Relaxed crystal structures

CsBa2SnS4Cl (P21/c), relaxed in r2SCAN+rVV10:
{"group": "P2_1/c", "cell": {"a": 9.987, "b": 8.825, "c": 12.532, "beta": 90.76}, "sites": [["Cs", "4e", 0.0213, 0.0843, 0.328], ["Ba", "4e", 0.2475, 0.6035, 0.4768], ["Ba", "4e", 0.4798, 0.0936, 0.3219], ["Sn", "4e", 0.2575, 0.1884, 0.5995], ["S", "4e", 0.0599, 0.1744, 0.0581], ["S", "4e", 0.2808, 0.128, 0.7853], ["S", "4e", 0.2828, 0.5385, 0.9991], ["S", "4e", 0.4464, 0.1583, 0.0619], ["Cl", "4e", 0.2832, 0.6713, 0.7263]]}

CsBa2GeS4Cl (P21/c), relaxed in r2SCAN+rVV10:
{"group": "P2_1/c", "cell": {"a": 9.823, "b": 8.611, "c": 12.345, "beta": 90.83}, "sites": [["Cs", "4e", 0.0196, 0.0804, 0.3272], ["Ba", "4e", 0.2453, 0.6053, 0.4715], ["Ba", "4e", 0.4778, 0.0893, 0.3236], ["Ge", "4e", 0.2599, 0.1888, 0.5985], ["S", "4e", 0.0723, 0.1818, 0.0585], ["S", "4e", 0.2773, 0.1326, 0.7739], ["S", "4e", 0.2771, 0.5284, 0.0044], ["S", "4e", 0.439, 0.1676, 0.0586], ["Cl", "4e", 0.2796, 0.6754, 0.7282]]}

Cs3HgBr5 (I4/mcm), relaxed in r2SCAN+rVV10:
{"group": "I4/mcm", "cell": {"a": 9.421, "c": 15.825}, "sites": [["Cs", "4a", 0, 0, 0.25], ["Cs", "8h", 0.6511, 0.1511, 0], ["Hg", "4b", 0, 0.5, 0.25], ["Br", "4c", 0, 0, 0], ["Br", "16l", 0.157, 0.657, 0.1499]]}

Cs3Lu3Hf2S10 (Cm), relaxed in r2SCAN+rVV10:
{"group": "Cm", "cell": {"a": 6.606, "b": 18.914, "c": 8.542, "beta": 104.12}, "sites": [["Cs", "2a", 0.198, 0, 0.5], ["Cs", "4b", 0.3227, 0.3109, 0.4988], ["Lu", "2a", 0.0025, 0, -0.0081], ["Lu", "4b", 0.0028, 0.2002, 0.005], ["Hf", "4b", 0.0038, 0.4001, 0.0003], ["S", "2a", 0.4001, 0, 0.1679], ["S", "4b", 0.3967, 0.1945, 0.1799], ["S", "4b", 0.379, 0.4016, 0.173], ["S", "2a", 0.6058, 0, 0.8279], ["S", "4b", 0.6064, 0.1959, 0.8267], ["S", "4b", 0.6292, 0.3982, 0.825]]}

Cs3Sc3Hf2S10 (Cm), relaxed in r2SCAN+rVV10:
{"group": "Cm", "cell": {"a": 6.454, "b": 18.523, "c": 8.519, "beta": 103.95}, "sites": [["Cs", "2a", 0.198, 0, 0.5], ["Cs", "4b", 0.3211, 0.3131, 0.4964], ["Sc", "2a", 0.0067, 0, -0.0072], ["Sc", "4b", 0.005, 0.1999, 0.0024], ["Hf", "4b", 0.0065, 0.3991, -0.0021], ["S", "2a", 0.3995, 0, 0.1674], ["S", "4b", 0.3941, 0.1976, 0.174], ["S", "4b", 0.3897, 0.4013, 0.1682], ["S", "2a", 0.6167, 0, 0.8257], ["S", "4b", 0.6125, 0.1991, 0.8273], ["S", "4b", 0.6243, 0.399, 0.8269]]}

Cs3Sc3Zr2S10 (Cm), relaxed in r2SCAN+rVV10:
{"group": "Cm", "cell": {"a": 6.478, "b": 18.608, "c": 8.523, "beta": 104}, "sites": [["Cs", "2a", 0.198, 0, 0.5], ["Cs", "4b", 0.321, 0.3132, 0.495], ["Sc", "2a", 0.0077, 0, -0.0079], ["Sc", "4b", 0.0059, 0.1999, 0.0018], ["Zr", "4b", 0.0074, 0.3989, -0.0032], ["S", "2a", 0.3988, 0, 0.1675], ["S", "4b", 0.3939, 0.1986, 0.1735], ["S", "4b", 0.3933, 0.4014, 0.1679], ["S", "2a", 0.6194, 0, 0.8236], ["S", "4b", 0.6147, 0.2002, 0.8263], ["S", "4b", 0.6224, 0.3991, 0.8258]]}

Cs2KSc3Zr2S10 (Cm), relaxed in r2SCAN+rVV10:
{"group": "Cm", "cell": {"a": 6.475, "b": 18.6, "c": 8.332, "beta": 104.25}, "sites": [["K", "2a", 0.19, 0, 0.5], ["Cs", "4b", 0.3083, 0.3111, 0.493], ["Sc", "2a", -0.0074, 0, -0.0116], ["Sc", "4b", -0.0087, 0.1993, -0.0002], ["Zr", "4b", -0.0072, 0.3996, -0.0045], ["S", "2a", 0.3834, 0, 0.1734], ["S", "4b", 0.3788, 0.1984, 0.1734], ["S", "4b", 0.3816, 0.4026, 0.1704], ["S", "2a", 0.5992, 0, 0.8146], ["S", "4b", 0.5997, 0.2, 0.8233], ["S", "4b", 0.6085, 0.4002, 0.8173]]}

Cs2KSc3Hf2S10 (Cm), relaxed in r2SCAN+rVV10:
{"group": "Cm", "cell": {"a": 6.451, "b": 18.516, "c": 8.326, "beta": 104.15}, "sites": [["K", "2a", 0.19, 0, 0.5], ["Cs", "4b", 0.3081, 0.3109, 0.4938], ["Sc", "2a", -0.0089, 0, -0.0117], ["Sc", "4b", -0.0102, 0.1994, 0.0001], ["Hf", "4b", -0.0085, 0.3999, -0.0036], ["S", "2a", 0.3833, 0, 0.1728], ["S", "4b", 0.3784, 0.1974, 0.1737], ["S", "4b", 0.3774, 0.4026, 0.1703], ["S", "2a", 0.5963, 0, 0.8164], ["S", "4b", 0.5974, 0.1989, 0.8241], ["S", "4b", 0.6102, 0.4, 0.8181]]}

Cs2NaSc3Hf2S10 (Cm), relaxed in r2SCAN+rVV10:
{"group": "Cm", "cell": {"a": 6.448, "b": 18.505, "c": 8.287, "beta": 103.35}, "sites": [["Na", "2a", -0.375, 0, 0.388], ["Cs", "4b", 0.5387, 0.3121, 0.4696], ["Sc", "2a", -0.1477, 0, -0.0286], ["Sc", "4b", -0.1426, 0.1996, -0.0362], ["Hf", "4b", -0.1469, 0.3999, -0.0368], ["S", "2a", 0.2456, 0, 0.1461], ["S", "4b", 0.247, 0.1989, 0.1385], ["S", "4b", 0.2317, 0.4006, 0.1464], ["S", "2a", 0.4662, 0, 0.7871], ["S", "4b", 0.4712, 0.1976, 0.789], ["S", "4b", 0.4715, 0.4025, 0.7938]]}

CsLiHf2S5 (Cm), relaxed in r2SCAN+rVV10:
{"group": "Cm", "cell": {"a": 6.392, "b": 18.424, "c": 8.673, "beta": 103.71}, "sites": [["Cs", "4b", 0.32, 0.3796, 0.5], ["Li", "2a", 0.2321, 0, 0.255], ["Li", "2a", 1.1126, 0, 0.9346], ["Hf", "4b", 0.1446, 0.1951, -0.003], ["Hf", "4b", 0.1349, 0.4024, -0.0128], ["S", "2a", 0.5559, 0, 0.1723], ["S", "4b", 0.5268, 0.1993, 0.162], ["S", "4b", 0.5227, 0.3973, 0.164], ["S", "2a", 0.7197, 0, 0.8105], ["S", "4b", 0.7571, 0.2005, 0.8312], ["S", "4b", 0.7587, 0.3929, 0.8178]]}

CsLiHfZrS5 (Cm), relaxed in r2SCAN+rVV10:
{"group": "Cm", "cell": {"a": 6.416, "b": 18.514, "c": 8.667, "beta": 103.55}, "sites": [["Cs", "4b", 0.32, 0.3787, 0.5], ["Li", "2a", 0.2328, 0, 0.2562], ["Li", "2a", 0.1094, 0, 0.9337], ["Hf", "4b", 0.1433, 0.1954, -0.0015], ["Zr", "4b", 0.1336, 0.4023, -0.0127], ["S", "2a", 0.5583, 0, 0.1761], ["S", "4b", 0.5238, 0.2001, 0.1633], ["S", "4b", 0.5245, 0.3974, 0.1648], ["S", "2a", 0.718, 0, 0.808], ["S", "4b", 0.759, 0.2015, 0.8319], ["S", "4b", 0.7561, 0.3926, 0.8183]]}

Cs3LiHf4S10 (Cm), relaxed in r2SCAN+rVV10:
{"group": "Cm", "cell": {"a": 6.423, "b": 18.526, "c": 8.532, "beta": 103.92}, "sites": [["Cs", "2a", 0.198, 0, 0.5], ["Cs", "4b", 0.327, 0.3135, 0.5006], ["Li", "2a", 0.0251, 0, -0.0038], ["Hf", "4b", 0.0231, 0.1945, 0.007], ["Hf", "4b", 0.0239, 0.4048, 0.0029], ["S", "2a", 0.4385, 0, 0.1822], ["S", "4b", 0.4075, 0.1995, 0.1764], ["S", "4b", 0.4083, 0.3969, 0.1753], ["S", "2a", 0.6207, 0, 0.8273], ["S", "4b", 0.6365, 0.2001, 0.8365], ["S", "4b", 0.644, 0.3941, 0.8303]]}

CsLiHf2S5 (Cmcm), relaxed in r2SCAN+rVV10:
{"group": "Cmcm", "cell": {"a": 3.722, "b": 15.207, "c": 15.716}, "sites": [["Cs", "4c", 0, 0.9463, 0.25], ["Li", "4c", 0, 0.6621, 0.25], ["Hf", "8f", 0, 0.2033, 0.093], ["S", "8f", 0, 0.5944, 0.1163], ["S", "8f", 0, 0.1807, 0.9338], ["S", "4c", 0, 0.2529, 0.25]]}

CsLiHf2S5 (C2/m), relaxed in r2SCAN+rVV10:
{"group": "C2/m", "cell": {"a": 6.386, "b": 18.412, "c": 22.693, "beta": 94.94}, "sites": [["Cs", "4i", 0.0678, 0, 0.1824], ["Cs", "8j", 0.1991, 0.3139, 0.1825], ["Li", "2a", 0, 0, 0], ["Li", "4i", 0.7862, 0, 0.3622], ["Li", "2d", 0, 0.5, 0.5], ["Li", "4h", 0, 0.0998, 0.5], ["Hf", "4g", 0, 0.1944, 0], ["Hf", "4g", 0, 0.4047, 0], ["Hf", "8j", 0.7948, 0.1949, 0.3698], ["Hf", "8j", 0.7934, 0.4028, 0.365], ["S", "4i", 0.3798, 0, 0.0664], ["S", "8j", 0.3482, 0.1997, 0.0628], ["S", "8j", 0.349, 0.3967, 0.0628], ["S", "4i", 0.1603, 0, 0.4317], ["S", "8j", 0.1445, 0.1983, 0.43], ["S", "8j", 0.1403, 0.3975, 0.4304], ["S", "4i", 0.4246, 0, 0.3011], ["S", "8j", 0.4412, 0.2008, 0.3053], ["S", "8j", 0.447, 0.3942, 0.3028]]}

Cs2KSc3Hf2S10 (Cm), relaxed in r2SCAN+rVV10:
{"group": "Cm", "cell": {"a": 6.446, "b": 18.5, "c": 24.849, "beta": 104.35}, "sites": [["Cs", "2a", 0.2, 0, 0.172], ["Cs", "4b", 0.323, 0.3133, 0.1708], ["Cs", "2a", 0.2111, 0, 0.5158], ["Cs", "4b", 0.3334, 0.313, 0.5144], ["K", "2a", 0.1938, 0, 0.844], ["K", "4b", 0.3329, 0.3081, 0.8424], ["Sc", "2a", 0.0003, 0, -0.0028], ["Sc", "4b", 0.0012, 0.2, 0.0016], ["Hf", "4b", 0.0015, 0.3992, -0.0008], ["Sc", "2a", 0.0139, 0, 0.3414], ["Sc", "4b", 0.0121, 0.1999, 0.3447], ["Hf", "4b", 0.0137, 0.3991, 0.3432], ["Sc", "2a", 0.024, 0, 0.6849], ["Sc", "4b", 0.0223, 0.1999, 0.6881], ["Hf", "4b", 0.0239, 0.3993, 0.6872], ["S", "2a", 0.3947, 0, 0.0573], ["S", "4b", 0.392, 0.1974, 0.0603], ["S", "4b", 0.3863, 0.4016, 0.0579], ["S", "2a", 0.6081, 0, 0.9401], ["S", "4b", 0.6077, 0.1995, 0.941], ["S", "4b", 0.6166, 0.3985, 0.9404], ["S", "2a", 0.4084, 0, 0.4015], ["S", "4b", 0.4031, 0.1976, 0.4037], ["S", "4b", 0.3988, 0.4013, 0.4017], ["S", "2a", 0.622, 0, 0.284], ["S", "4b", 0.618, 0.1992, 0.2845], ["S", "4b", 0.6296, 0.399, 0.2844], ["S", "2a", 0.4166, 0, 0.7452], ["S", "4b", 0.4141, 0.198, 0.7474], ["S", "4b", 0.4093, 0.4012, 0.7457], ["S", "2a", 0.632, 0, 0.6279], ["S", "4b", 0.6282, 0.1989, 0.6282], ["S", "4b", 0.64, 0.3989, 0.628]]}

Cs2KSc3Hf2S10 (C2/m), relaxed in r2SCAN+rVV10:
{"group": "C2/m", "cell": {"a": 6.442, "b": 18.547, "c": 24.07, "beta": 94.79}, "sites": [["Cs", "4i", 0.0829, 0, 0.1737], ["Cs", "8j", 0.2077, 0.3129, 0.1716], ["K", "2d", 0, 0.5, 0.5], ["K", "4h", 0, 0.2992, 0.5], ["Sc", "2a", 0, 0, 0], ["Sc", "4g", 0, 0.1998, 0], ["Hf", "4g", 0, 0.3992, 0], ["Sc", "4i", 0.785, 0, 0.3456], ["Sc", "8j", 0.7809, 0.2001, 0.3453], ["Hf", "8j", 0.7824, 0.3996, 0.3445], ["S", "4i", 0.3589, 0, 0.0591], ["S", "8j", 0.3517, 0.1981, 0.0597], ["S", "8j", 0.348, 0.4005, 0.0588], ["S", "4i", 0.1386, 0, 0.4036], ["S", "8j", 0.1357, 0.1978, 0.4045], ["S", "8j", 0.1294, 0.3995, 0.4041], ["S", "4i", 0.4322, 0, 0.286], ["S", "8j", 0.4247, 0.1987, 0.2851], ["S", "8j", 0.4351, 0.3999, 0.2862]]}
